Relaxed surfaces of SrMgC2O6 (R-3c)

Miller indices refer to the conventional cell with roughly a = 4.9 Å, c = 32.9 Å. A slab's termination, or an adsorbate's site, needn't be the most stable one. Unless it was free, the lattice is the bulk crystal's, which may come from another functional.

A (01-18) slab (16 C, 8 Mg, 48 O and 8 Sr atoms), relaxed in r2SCAN:
80
Lattice="4.8995 0 0 0 15.8082 0 0 0 26.2027" pbc="T T F"
O 4.685 5.42 7.915
O 0.214 13.324 7.915
O 0.993 1.248 8.07
O 3.906 9.152 8.07
O 3.748 0.771 8.54
C 0.131 4.355 8.509
O 1.151 8.675 8.54
C 4.768 12.259 8.509
O 1.398 4.077 8.628
O 3.501 11.981 8.628
Sr 2.419 6.43 8.667
Sr 2.48 14.334 8.667
C 0.12 0.634 8.759
Mg 2.518 2.382 8.797
C 4.779 8.538 8.759
Mg 2.381 10.287 8.797
O 4.163 3.581 9.087
O 0.736 11.485 9.087
O 4.396 7.701 9.668
O 0.503 15.605 9.668
O 2.112 2.205 10.772
O 2.787 10.109 10.772
O 1.53 6.091 11.013
O 3.369 13.995 11.013
O 3.653 5.633 11.502
O 1.247 13.538 11.502
C 2.518 1.27 11.567
Sr 4.896 3.408 11.561
Mg 4.847 7.322 11.611
C 2.381 9.174 11.567
Sr 0.004 11.312 11.561
Mg 0.052 15.226 11.611
O 3.778 1.106 11.734
C 2.399 5.466 11.73
O 1.122 9.011 11.734
C 2.5 13.37 11.73
O 1.675 0.569 12.225
O 3.225 8.473 12.225
O 2.011 4.617 12.605
O 2.889 12.521 12.605
O 0.439 6.987 13.597
O 4.46 14.891 13.597
O 4.124 3.131 13.977
O 0.775 11.035 13.977
O 1.328 2.593 14.469
C 0.05 6.137 14.473
O 3.572 10.497 14.469
C 4.849 14.041 14.473
Sr 2.446 0.291 14.642
C 0.069 2.429 14.636
Mg 2.502 4.281 14.592
Sr 2.453 8.195 14.642
C 4.831 10.333 14.636
Mg 2.397 12.185 14.592
O 3.696 5.97 14.701
O 1.203 13.874 14.701
O 0.92 5.512 15.19
O 3.98 13.416 15.19
O 4.562 1.494 15.431
O 0.337 9.398 15.431
O 2.953 3.902 16.534
O 1.947 11.807 16.534
O 1.714 0.118 17.116
O 3.186 8.022 17.116
Mg 0.068 1.317 17.405
C 2.57 3.065 17.444
Mg 4.831 9.221 17.405
C 2.329 10.969 17.444
Sr 0.03 5.173 17.536
Sr 4.869 13.077 17.536
O 1.052 7.526 17.575
O 3.848 15.431 17.575
O 1.299 2.928 17.663
C 2.318 7.248 17.694
O 3.601 10.832 17.663
C 2.581 15.152 17.694
O 3.443 2.452 18.133
O 1.456 10.356 18.133
O 2.664 6.183 18.287
O 2.235 14.087 18.287

A (10-14) slab (12 C, 6 Mg, 36 O and 6 Sr atoms), relaxed in r2SCAN:
60
Lattice="4.8995 0 0 0 12.4048 0 0 0 26.5676" pbc="T T F"
O 1.04 3.745 8.263
O 3.859 9.947 8.263
O 3.838 3.011 8.396
C 4.701 3.98 8.395
O 1.062 9.213 8.396
C 0.198 10.183 8.395
O 4.226 5.163 8.633
O 0.673 11.366 8.633
Mg 2.55 4.227 9.498
Mg 2.35 10.43 9.498
Sr 0.153 1.2 9.57
Sr 4.747 7.402 9.57
O 1.974 6.099 10.23
O 2.925 12.302 10.23
O 1.368 3.178 10.924
O 3.532 9.38 10.924
O 4.061 3.503 11.093
O 0.839 9.705 11.093
C 2.513 0.319 11.391
C 2.386 6.522 11.391
C 0.343 3.709 11.519
C 4.556 9.911 11.519
O 1.269 0.247 11.664
O 3.63 6.449 11.664
O 3.356 0.853 12.193
O 1.543 7.055 12.193
O 0.55 4.366 12.605
O 4.349 10.569 12.605
Mg 0 0 13.284
Sr 2.739 3.101 13.284
Mg 0 6.202 13.284
Sr 2.16 9.304 13.284
O 0.55 1.836 13.962
O 4.349 8.038 13.962
O 3.356 5.35 14.375
O 1.543 11.552 14.375
O 1.269 5.956 14.903
O 3.63 12.158 14.903
C 0.343 2.494 15.049
C 4.556 8.696 15.049
C 2.513 5.883 15.176
C 2.386 12.085 15.176
O 4.061 2.699 15.475
O 0.839 8.902 15.475
O 1.368 3.024 15.643
O 3.532 9.227 15.643
O 1.974 0.103 16.338
O 2.925 6.305 16.338
Sr 0.153 5.003 16.998
Sr 4.747 11.205 16.998
Mg 2.55 1.975 17.069
Mg 2.35 8.178 17.069
O 4.226 1.039 17.935
O 0.673 7.241 17.935
C 4.701 2.222 18.172
O 3.838 3.192 18.172
C 0.198 8.424 18.172
O 1.062 9.394 18.172
O 1.04 2.457 18.305
O 3.859 8.66 18.305

A (11-26) slab (20 C, 10 Mg, 60 O and 10 Sr atoms), relaxed in r2SCAN:
100
Lattice="8.4862 0 0 2.8287 12.078 0 0 0 27.657" pbc="T T F"
O 6.095 8.896 7.744
Sr 8.007 7.635 8.427
O 4.067 8.71 8.653
C 5.35 8.691 8.732
O 9.219 9.766 8.788
O 6.365 5.744 8.906
O 2.748 2.296 9.05
O 3.455 4.369 9.013
C 3.737 3.13 9.234
O 8.468 5.131 9.167
Mg 1.41 3.782 9.494
C 7.235 5.133 9.595
O 4.838 2.695 9.696
Mg 2.704 9.654 9.673
C 8.866 10.441 9.833
O 5.884 8.33 9.896
O 8.613 2.37 9.95
O 7.648 10.553 10.225
Sr 4.366 6.306 10.379
O 2.236 7.837 10.43
O 9.835 10.935 10.518
Sr 3.091 0.416 10.611
O 4.142 10.66 10.713
O 6.929 4.638 10.756
O 8.542 7.73 10.866
C 8.516 1.918 11.123
O 1.855 4.584 11.297
C 9.766 7.651 11.268
Mg 5.775 3.019 11.443
Mg 6.988 8.972 11.538
O 7.362 1.774 11.678
O 1.087 1.578 11.809
O 3.988 4.248 11.899
C 4.309 10.167 11.894
C 2.737 4.197 12.153
O 4.794 1.303 12.255
O 5.511 10.155 12.379
O 10.005 7.33 12.477
O 6.501 7.269 12.598
O 3.312 9.738 12.561
Sr 8.337 5.452 12.757
Sr 9.92 11.649 12.858
O 4.354 6.923 13.056
O 8.238 9.698 13.053
O 2.334 3.827 13.318
C 4.32 0.9 13.379
O 6.208 3.723 13.388
C 5.586 6.934 13.433
O 3.058 0.864 13.564
Mg 1.414 2.064 13.828
Mg 2.829 8.103 13.828
O 8.257 3.264 14.093
C 8.558 9.272 14.224
O 0.495 0.301 14.339
O 5.107 0.405 14.269
C 6.995 3.228 14.278
O 5.905 6.508 14.604
O 9.789 9.283 14.601
Sr 4.224 4.557 14.799
Sr 5.807 10.754 14.9
O 2.346 6.467 15.096
O 7.643 8.937 15.059
O 4.139 8.876 15.18
O 8.633 6.05 15.278
O 6.521 2.825 15.402
C 2.921 12.009 15.504
O 1.742 2.55 15.848
C 9.834 6.039 15.763
O 10.155 11.958 15.758
O 3.953 2.354 15.979
Mg 7.156 7.234 16.119
Mg 5.54 1.109 16.214
C 4.378 8.555 16.389
O 3.803 11.622 16.36
C 2.799 2.21 16.534
O 5.602 8.476 16.791
O 1.516 5.546 16.944
O 7.215 11.568 16.901
Sr 8.224 3.712 17.046
O 4.309 5.271 17.139
O 3.422 8.369 17.227
Sr 9.777 9.9 17.278
O 6.495 5.653 17.432
O 2.702 1.758 17.707
C 5.278 5.765 17.824
O 8.26 7.876 17.761
O 6.477 1.433 17.961
Mg 2.953 6.552 17.984
C 6.908 11.073 18.062
Mg 1.419 0.346 18.163
C 7.578 0.998 18.423
O 5.675 11.075 18.49
O 8.567 1.831 18.607
O 10.688 11.837 18.644
O 7.778 10.461 18.751
O 4.924 6.44 18.869
C 8.794 7.515 18.925
O 10.077 7.496 19.004
Sr 6.137 8.571 19.23
O 8.049 7.31 19.913
